Relaxed structures: Pm-3m NbRh3(100) on Pnma BaCu2S2(001)

5 cells of NbRh3(100) on 2 of BaCu2S2(001), with [010] along [010]; the film is strained by +3.7% and −4.8% in the plane and +1.1% along its normal. The learned potential PET-MAD placed the film on the substrate, for up to three pairs of terminations. DFT then relaxed up to 6 Å on each side of the interface, with the rest of the substrate held and the rest of the film rigid, and the same atoms of each slab alone.

The interface (20 Ba, 40 Cu, 15 Nb, 45 Rh and 40 S atoms), relaxed in r2SCAN+rVV10:
160
Lattice="4.003 0 0 0 18.377 0 0 0 50.4" pbc="T T F"
S 3 9.13 7.207
S 3 18.319 7.207
Ba 0.998 2.215 7.329
Ba 0.998 11.403 7.329
Ba 0.999 7.1 8.563
Ba 0.999 16.288 8.563
S 3.006 4.504 8.704
S 3.006 13.692 8.704
Cu 3.004 0.512 9.424
Cu 3.004 9.7 9.424
Cu 1.002 3.898 10.026
Cu 1.002 13.087 10.026
S 1.002 1.521 10.163
S 1.002 10.709 10.163
Cu 3.002 5.357 10.917
S 3.004 7.747 10.893
Cu 3.002 14.546 10.917
S 3.004 16.935 10.893
Cu 1.003 8.623 11.692
Cu 1.003 17.812 11.692
S 1.002 4.799 12.229
S 1.002 13.988 12.229
Ba 3.003 2.248 12.347
Ba 3.003 11.437 12.347
Ba 3.002 6.801 13.827
Ba 3.002 15.99 13.827
S 1.001 0.178 13.924
S 1.001 9.367 13.924
Cu 1.001 4.082 14.488
Cu 1.001 13.271 14.488
Cu 3.002 0.754 15.199
S 3.002 3.15 15.234
Cu 3.002 9.942 15.199
S 3.002 12.338 15.234
S 1.001 6.039 16.07
Cu 1.001 8.435 16.105
S 1.001 15.227 16.07
Cu 1.001 17.623 16.105
Cu 3.002 5.107 16.816
Cu 3.002 14.295 16.816
S 3.002 9.011 17.38
S 3.002 18.199 17.38
Ba 1.001 2.387 17.477
Ba 1.001 11.576 17.477
Ba 1.001 6.981 18.987
Ba 1.001 16.17 18.987
S 3.002 4.416 19.084
S 3.002 13.605 19.084
Cu 3.002 0.512 19.648
Cu 3.002 9.701 19.648
S 1.001 1.445 20.394
Cu 1.001 3.841 20.359
S 1.001 10.633 20.394
Cu 1.001 13.029 20.359
S 3.002 7.744 21.23
S 3.002 16.932 21.23
Cu 3.002 5.348 21.265
Cu 3.002 14.536 21.265
Cu 1.001 8.676 21.976
Cu 1.001 17.865 21.976
S 1.001 4.772 22.54
S 1.001 13.961 22.54
Ba 3.002 2.207 22.638
Ba 3.002 11.396 22.638
Ba 3.002 6.801 24.147
Ba 3.002 15.99 24.147
S 1.001 0.178 24.244
S 1.001 9.367 24.244
Cu 1.001 4.082 24.809
Cu 1.001 13.271 24.809
Cu 3.002 0.754 25.519
Cu 3.002 9.942 25.519
S 3.002 3.15 25.554
S 3.002 12.338 25.554
S 1.001 6.039 26.39
Cu 1.001 8.435 26.425
S 1.001 15.227 26.39
Cu 1.001 17.623 26.425
Cu 2.993 5.098 27.123
Cu 3.013 14.288 27.122
S 3.043 8.973 27.641
S 2.926 18.185 27.695
Ba 0.953 2.481 27.885
Ba 1.027 11.695 27.851
Ba 1.077 6.883 29.28
Ba 0.927 16.063 29.274
S 2.997 4.413 29.372
S 3.014 13.614 29.385
Cu 3.107 9.792 29.759
Cu 2.718 0.59 29.877
S 1.112 10.297 30.62
S 0.693 1.141 30.74
Cu 0.224 3.208 31.644
Cu 2.268 4.726 31.559
Cu 3.837 13.736 31.559
Cu 1.847 12.165 31.663
S 3.463 6.97 31.834
Cu 2.038 8.741 31.858
Cu 3.931 17.78 31.857
S 2.353 16.047 31.989
Rh 1.987 14.064 33.431
Nb 0.145 1.341 33.612
Rh 2.131 3.154 33.554
Rh 2.023 6.792 33.647
Rh 2.05 17.799 33.627
Nb 0.118 4.954 33.653
Rh 2.081 10.467 33.689
Nb 0.035 12.244 33.742
Nb 0.049 8.664 33.753
Nb 0.108 15.931 33.778
Rh 2.088 1.282 35.466
Rh 0.09 3.119 35.521
Rh 2.055 12.334 35.532
Rh 2.103 15.939 35.534
Rh 0.077 17.819 35.518
Rh 2.086 4.948 35.55
Rh 0.078 6.791 35.57
Rh 2.075 8.62 35.572
Rh 0.056 10.477 35.613
Rh 0.066 14.114 35.568
Nb 0.085 1.273 37.535
Rh 2.087 3.1 37.501
Nb 0.079 4.937 37.544
Rh 2.078 6.776 37.519
Rh 2.066 10.475 37.521
Rh 2.073 14.144 37.509
Nb 0.069 15.989 37.549
Rh 2.081 17.82 37.484
Nb 0.07 8.622 37.562
Nb 0.067 12.307 37.578
Rh 0.074 3.112 39.441
Rh 0.074 6.788 39.441
Rh 0.074 10.463 39.441
Rh 0.074 14.139 39.441
Rh 0.074 17.814 39.441
Rh 2.074 1.275 39.463
Rh 2.074 4.95 39.463
Rh 2.074 8.626 39.463
Rh 2.074 12.301 39.463
Rh 2.074 15.976 39.463
Rh 2.074 3.112 41.408
Rh 2.074 6.787 41.408
Rh 2.074 10.463 41.408
Rh 2.074 14.138 41.408
Rh 2.074 17.813 41.408
Nb 0.073 1.274 41.452
Nb 0.073 4.949 41.452
Nb 0.073 8.624 41.452
Nb 0.073 12.3 41.452
Nb 0.073 15.975 41.452
Rh 0.076 3.113 43.221
Rh 0.076 6.789 43.221
Rh 0.076 10.464 43.221
Rh 0.076 14.139 43.221
Rh 0.076 17.815 43.221
Rh 2.078 1.272 43.256
Rh 2.078 4.948 43.256
Rh 2.078 8.623 43.256
Rh 2.078 12.299 43.256
Rh 2.078 15.974 43.256

The strained slab of Pm-3m NbRh3(100) alone (15 Nb and 45 Rh atoms), relaxed in r2SCAN+rVV10:
60
Lattice="4.003 0 0 0 18.377 0 0 0 23.04" pbc="T T F"
Rh 2.075 3.115 6.659
Rh 2.075 6.79 6.659
Rh 2.075 10.466 6.659
Rh 2.075 14.141 6.659
Rh 2.075 17.817 6.659
Nb 0.074 1.275 6.811
Nb 0.074 4.95 6.811
Nb 0.074 8.626 6.811
Nb 0.074 12.301 6.811
Nb 0.074 15.976 6.811
Rh 2.075 1.276 8.589
Rh 0.074 3.114 8.607
Rh 2.075 4.951 8.589
Rh 0.074 6.789 8.607
Rh 2.075 8.627 8.589
Rh 0.074 10.464 8.607
Rh 2.075 12.302 8.589
Rh 0.074 14.14 8.607
Rh 2.075 15.978 8.589
Rh 0.074 17.815 8.607
Nb 0.074 1.276 10.607
Rh 2.076 3.114 10.565
Nb 0.074 4.951 10.607
Rh 2.076 6.789 10.565
Nb 0.074 8.627 10.607
Rh 2.076 10.464 10.565
Nb 0.074 12.302 10.607
Rh 2.076 14.14 10.565
Nb 0.074 15.978 10.607
Rh 2.076 17.815 10.565
Rh 2.075 1.276 12.516
Rh 0.075 3.114 12.494
Rh 2.075 4.951 12.516
Rh 0.075 6.789 12.494
Rh 2.075 8.627 12.516
Rh 0.075 10.464 12.494
Rh 2.075 12.302 12.516
Rh 0.075 14.14 12.494
Rh 2.075 15.978 12.516
Rh 0.075 17.815 12.494
Nb 0.074 1.275 14.504
Rh 2.075 3.113 14.461
Nb 0.074 4.95 14.504
Rh 2.075 6.789 14.461
Nb 0.074 8.626 14.504
Rh 2.075 10.464 14.461
Nb 0.074 12.301 14.504
Rh 2.075 14.139 14.461
Nb 0.074 15.977 14.504
Rh 2.075 17.815 14.461
Rh 2.078 1.274 16.309
Rh 0.077 3.114 16.274
Rh 2.078 4.949 16.309
Rh 0.077 6.79 16.274
Rh 2.078 8.625 16.309
Rh 0.077 10.465 16.274
Rh 2.078 12.3 16.309
Rh 0.077 14.141 16.274
Rh 2.078 15.975 16.309
Rh 0.077 17.816 16.274

The interface (20 Ba, 40 Cu, 15 Nb, 45 Rh and 40 S atoms), relaxed in r2SCAN+rVV10:
160
Lattice="4.003 0 0 0 18.377 0 0 0 50.4" pbc="T T F"
S 3 9.13 7.25
S 3 18.319 7.25
Ba 0.998 2.215 7.372
Ba 0.998 11.403 7.372
Ba 0.999 7.1 8.605
Ba 0.999 16.288 8.605
S 3.006 4.504 8.747
S 3.006 13.692 8.747
Cu 3.004 0.512 9.467
Cu 3.004 9.7 9.467
Cu 1.002 3.898 10.069
Cu 1.002 13.087 10.069
S 1.002 1.521 10.206
S 1.002 10.709 10.206
S 3.004 7.747 10.936
S 3.004 16.935 10.936
Cu 3.002 5.357 10.96
Cu 3.002 14.546 10.96
Cu 1.003 8.623 11.735
Cu 1.003 17.812 11.735
S 1.002 4.799 12.272
S 1.002 13.988 12.272
Ba 3.003 2.248 12.39
Ba 3.003 11.437 12.39
Ba 3.002 6.801 13.869
Ba 3.002 15.99 13.869
S 1.001 0.178 13.967
S 1.001 9.367 13.967
Cu 1.001 4.082 14.531
Cu 1.001 13.271 14.531
Cu 3.002 0.754 15.242
Cu 3.002 9.942 15.242
S 3.002 3.15 15.277
S 3.002 12.338 15.277
S 1.001 6.039 16.113
Cu 1.001 8.435 16.148
S 1.001 15.227 16.113
Cu 1.001 17.623 16.148
Cu 3.002 5.107 16.859
Cu 3.002 14.295 16.859
S 3.002 9.011 17.423
S 3.002 18.199 17.423
Ba 1.001 2.387 17.52
Ba 1.001 11.576 17.52
Ba 1.001 6.981 19.03
Ba 1.001 16.17 19.03
S 3.002 4.416 19.127
S 3.002 13.605 19.127
Cu 3.002 0.512 19.691
Cu 3.002 9.701 19.691
S 1.001 1.445 20.437
Cu 1.001 3.841 20.402
S 1.001 10.633 20.437
Cu 1.001 13.029 20.402
Cu 3.002 5.348 21.308
S 3.002 7.744 21.273
Cu 3.002 14.536 21.308
S 3.002 16.932 21.273
Cu 1.001 8.676 22.019
Cu 1.001 17.865 22.019
S 1.001 4.772 22.583
S 1.001 13.961 22.583
Ba 3.002 2.207 22.681
Ba 3.002 11.396 22.681
Ba 3.002 6.801 24.19
Ba 3.002 15.99 24.19
S 1.001 0.178 24.287
S 1.001 9.367 24.287
Cu 1.001 4.082 24.852
Cu 1.001 13.271 24.852
Cu 3.002 0.754 25.562
S 3.002 3.15 25.597
Cu 3.002 9.942 25.562
S 3.002 12.338 25.597
S 1.001 6.039 26.433
S 1.001 15.227 26.433
Cu 1.001 8.435 26.468
Cu 1.001 17.623 26.468
Cu 2.99 5.114 27.149
Cu 3.013 14.264 27.169
S 3.053 8.994 27.732
S 2.974 18.176 27.703
Ba 0.981 2.507 27.912
Ba 1.043 11.658 27.912
Ba 1.046 6.883 29.334
Ba 0.963 16.019 29.311
S 2.997 4.47 29.394
S 3.035 13.521 29.421
Cu 2.949 0.602 29.839
Cu 3.175 9.791 29.897
S 0.945 1.165 30.718
S 1.174 10.324 30.787
Cu 2.196 4.488 31.515
Cu 1.773 12.324 31.661
Cu 3.7 13.941 31.662
S 2.786 16.184 31.671
Cu 0.168 2.979 31.754
Cu 2.071 8.654 31.85
Cu 0.07 17.911 31.84
S 3.888 6.74 32.169
Rh 3.993 4.847 33.459
Rh 1.958 6.688 33.494
Rh 3.917 12.204 33.548
Rh 1.999 3.051 33.617
Rh 3.97 8.582 33.551
Rh 1.952 10.435 33.644
Rh 1.887 14.036 33.593
Rh 3.924 15.848 33.607
Rh 1.953 17.702 33.598
Rh 3.984 1.225 33.667
Nb 1.992 1.195 35.39
Nb 1.982 4.852 35.408
Nb 1.965 8.556 35.416
Nb 1.94 12.24 35.398
Nb 1.994 15.901 35.443
Rh 3.988 3.062 35.504
Rh 3.972 6.708 35.453
Rh 3.935 10.384 35.493
Rh 3.955 14.048 35.484
Rh 3.996 17.719 35.492
Rh 3.975 1.197 37.436
Rh 1.975 3.044 37.422
Rh 3.972 4.885 37.411
Rh 1.969 6.711 37.418
Rh 3.964 8.542 37.422
Rh 1.955 10.381 37.418
Rh 3.962 12.226 37.443
Rh 1.969 14.056 37.429
Rh 3.969 15.892 37.423
Rh 1.976 17.731 37.421
Nb 1.967 1.197 39.322
Nb 1.967 4.872 39.322
Nb 1.967 8.548 39.322
Nb 1.967 12.223 39.322
Nb 1.967 15.899 39.322
Rh 3.971 3.035 39.364
Rh 3.971 6.71 39.364
Rh 3.971 10.386 39.364
Rh 3.971 14.061 39.364
Rh 3.971 17.737 39.364
Rh 3.97 1.196 41.331
Rh 1.969 3.033 41.324
Rh 3.97 4.871 41.331
Rh 1.969 6.708 41.324
Rh 3.97 8.547 41.331
Rh 1.969 10.384 41.324
Rh 3.97 12.222 41.331
Rh 1.969 14.059 41.324
Rh 3.97 15.898 41.331
Rh 1.969 17.735 41.324
Nb 1.971 1.194 43.177
Rh 3.97 3.035 43.207
Nb 1.971 4.87 43.177
Rh 3.97 6.71 43.207
Nb 1.971 8.545 43.177
Rh 3.97 10.386 43.207
Nb 1.971 12.22 43.177
Rh 3.97 14.061 43.207
Nb 1.971 15.896 43.177
Rh 3.97 17.737 43.207

The strained slab of Pm-3m NbRh3(100) alone (15 Nb and 45 Rh atoms), relaxed in r2SCAN+rVV10:
60
Lattice="4.003 0 0 0 18.377 0 0 0 23.04" pbc="T T F"
Rh 3.979 1.203 6.714
Rh 1.977 3.041 6.734
Rh 3.979 4.879 6.714
Rh 1.977 6.716 6.734
Rh 3.979 8.554 6.714
Rh 1.977 10.392 6.734
Rh 3.979 12.229 6.714
Rh 1.977 14.067 6.734
Rh 3.979 15.905 6.714
Rh 1.977 17.743 6.734
Nb 1.976 1.203 8.496
Nb 1.976 4.878 8.496
Nb 1.976 8.554 8.496
Nb 1.976 12.229 8.496
Nb 1.976 15.905 8.496
Rh 3.978 3.041 8.591
Rh 3.978 6.716 8.591
Rh 3.978 10.392 8.591
Rh 3.978 14.067 8.591
Rh 3.978 17.743 8.591
Rh 3.978 1.203 10.525
Rh 1.977 3.041 10.525
Rh 3.978 4.879 10.525
Rh 1.977 6.716 10.525
Rh 3.978 8.554 10.525
Rh 1.977 10.392 10.525
Rh 3.978 12.23 10.525
Rh 1.977 14.067 10.525
Rh 3.978 15.905 10.525
Rh 1.977 17.743 10.525
Nb 1.975 1.203 12.424
Nb 1.975 4.879 12.424
Nb 1.975 8.554 12.424
Nb 1.975 12.229 12.424
Nb 1.975 15.905 12.424
Rh 3.979 3.041 12.466
Rh 3.979 6.717 12.466
Rh 3.979 10.392 12.466
Rh 3.979 14.068 12.466
Rh 3.979 17.743 12.466
Rh 3.978 1.202 14.433
Rh 1.977 3.039 14.426
Rh 3.978 4.878 14.433
Rh 1.977 6.715 14.426
Rh 3.978 8.553 14.433
Rh 1.977 10.39 14.426
Rh 3.978 12.228 14.433
Rh 1.977 14.066 14.426
Rh 3.978 15.904 14.433
Rh 1.977 17.741 14.426
Nb 1.979 1.2 16.279
Rh 3.978 3.041 16.309
Nb 1.979 4.876 16.279
Rh 3.978 6.717 16.309
Nb 1.979 8.551 16.279
Rh 3.978 10.392 16.309
Nb 1.979 12.227 16.279
Rh 3.978 14.068 16.309
Nb 1.979 15.902 16.279
Rh 3.978 17.743 16.309

The interface (20 Ba, 40 Cu, 15 Nb, 45 Rh and 40 S atoms), relaxed in r2SCAN+rVV10:
160
Lattice="4.003 0 0 0 18.377 0 0 0 50.4" pbc="T T F"
S 1 0.087 7.235
Ba 2.999 7.014 7.241
S 1 9.276 7.235
Ba 2.999 16.203 7.241
Cu 3.001 1.103 7.582
Cu 3.001 10.291 7.582
S 3.007 3.264 8.132
Cu 1.006 4.193 8.098
S 3.007 12.452 8.132
Cu 1.006 13.382 8.098
S 0.997 6.113 9.348
S 0.997 15.301 9.348
Cu 0.997 8.554 9.428
Cu 0.997 17.742 9.428
Cu 2.999 5.127 10.089
Cu 2.999 14.316 10.089
Ba 1.001 2.31 10.646
Ba 1.001 11.499 10.646
S 3.002 9.028 10.652
S 3.002 18.216 10.652
Ba 1.001 6.981 12.207
Ba 1.001 16.17 12.207
S 3.002 4.416 12.304
S 3.002 13.605 12.304
Cu 3.002 0.512 12.869
Cu 3.002 9.701 12.869
S 1.001 1.445 13.615
Cu 1.001 3.841 13.58
S 1.001 10.633 13.615
Cu 1.001 13.029 13.58
Cu 3.002 5.348 14.485
S 3.002 7.744 14.45
Cu 3.002 14.536 14.485
S 3.002 16.932 14.45
Cu 1.001 8.676 15.196
Cu 1.001 17.865 15.196
S 1.001 4.772 15.761
S 1.001 13.961 15.761
Ba 3.002 2.207 15.858
Ba 3.002 11.396 15.858
Ba 3.002 6.801 17.367
Ba 3.002 15.99 17.367
S 1.001 0.178 17.464
S 1.001 9.367 17.464
Cu 1.001 4.082 18.029
Cu 1.001 13.271 18.029
Cu 3.002 0.754 18.74
Cu 3.002 9.942 18.74
S 3.002 3.15 18.775
S 3.002 12.338 18.775
S 1.001 6.039 19.611
Cu 1.001 8.435 19.645
S 1.001 15.227 19.611
Cu 1.001 17.623 19.645
Cu 3.002 5.107 20.357
Cu 3.002 14.295 20.357
S 3.002 9.011 20.921
S 3.002 18.199 20.921
Ba 1.001 2.387 21.018
Ba 1.001 11.576 21.018
Ba 1.001 6.981 22.527
Ba 1.001 16.17 22.527
S 3.002 4.416 22.624
S 3.002 13.605 22.624
Cu 3.002 0.512 23.189
Cu 3.002 9.701 23.189
S 1.001 1.445 23.935
Cu 1.001 3.841 23.9
S 1.001 10.633 23.935
Cu 1.001 13.029 23.9
Cu 3.002 5.348 24.806
S 3.002 7.744 24.771
Cu 3.002 14.536 24.806
S 3.002 16.932 24.771
Cu 1.001 8.676 25.517
Cu 1.001 17.865 25.517
S 1.001 4.772 26.081
S 1.001 13.961 26.081
Ba 3.002 2.207 26.178
Ba 3.002 11.396 26.178
S 0.983 9.263 27.788
S 0.995 0.035 27.887
Ba 2.977 6.767 27.931
Ba 3.042 15.875 27.876
Cu 0.968 3.984 28.301
Cu 0.988 13.2 28.256
Cu 2.992 0.777 28.693
Cu 2.979 9.92 28.91
S 2.987 12.3 28.926
S 2.966 3.161 29.033
S 1.121 14.81 30.135
S 0.945 5.908 30.451
Ba 0.95 2.095 31.033
S 2.959 9.244 31.13
Ba 0.964 11.735 31.072
Cu 0.947 8.112 31.214
Cu 2.932 6.477 31.591
Cu 2.851 14.412 31.654
Cu 0.683 16.227 31.692
S 2.893 18.003 32.101
Rh 2.856 8.674 33.414
Rh 0.855 6.805 33.541
Rh 0.839 14.241 33.52
Rh 0.861 17.974 33.544
Rh 2.864 1.453 33.605
Rh 2.856 4.986 33.628
Rh 0.847 10.483 33.635
Rh 2.856 12.386 33.577
Rh 2.837 16.11 33.556
Rh 0.854 3.265 33.712
Nb 0.847 12.403 35.342
Nb 0.851 1.393 35.44
Nb 0.851 5.08 35.43
Rh 2.851 6.909 35.436
Nb 0.848 8.667 35.37
Rh 2.845 10.517 35.443
Rh 2.845 14.257 35.445
Nb 0.838 16.064 35.38
Rh 2.853 3.199 35.54
Rh 2.847 17.921 35.478
Rh 2.851 1.357 37.434
Rh 0.85 3.212 37.433
Rh 2.851 5.058 37.437
Rh 0.847 6.895 37.416
Rh 2.849 8.718 37.408
Rh 0.846 10.549 37.395
Rh 2.849 12.383 37.386
Rh 0.848 14.229 37.39
Rh 2.849 16.071 37.401
Rh 0.848 17.898 37.415
Nb 0.847 1.367 39.308
Nb 0.847 5.042 39.308
Nb 0.847 8.718 39.308
Nb 0.847 12.393 39.308
Nb 0.847 16.068 39.308
Rh 2.851 3.205 39.35
Rh 2.851 6.88 39.35
Rh 2.851 10.556 39.35
Rh 2.851 14.231 39.35
Rh 2.851 17.906 39.35
Rh 2.85 1.366 41.317
Rh 0.849 3.203 41.31
Rh 2.85 5.041 41.317
Rh 0.849 6.878 41.31
Rh 2.85 8.716 41.317
Rh 0.849 10.554 41.31
Rh 2.85 12.392 41.317
Rh 0.849 14.229 41.31
Rh 2.85 16.067 41.317
Rh 0.849 17.904 41.31
Nb 0.851 1.364 43.163
Rh 2.85 3.205 43.193
Nb 0.851 5.039 43.163
Rh 2.85 6.88 43.193
Nb 0.851 8.715 43.163
Rh 2.85 10.556 43.193
Nb 0.851 12.39 43.163
Rh 2.85 14.231 43.193
Nb 0.851 16.066 43.163
Rh 2.85 17.907 43.193
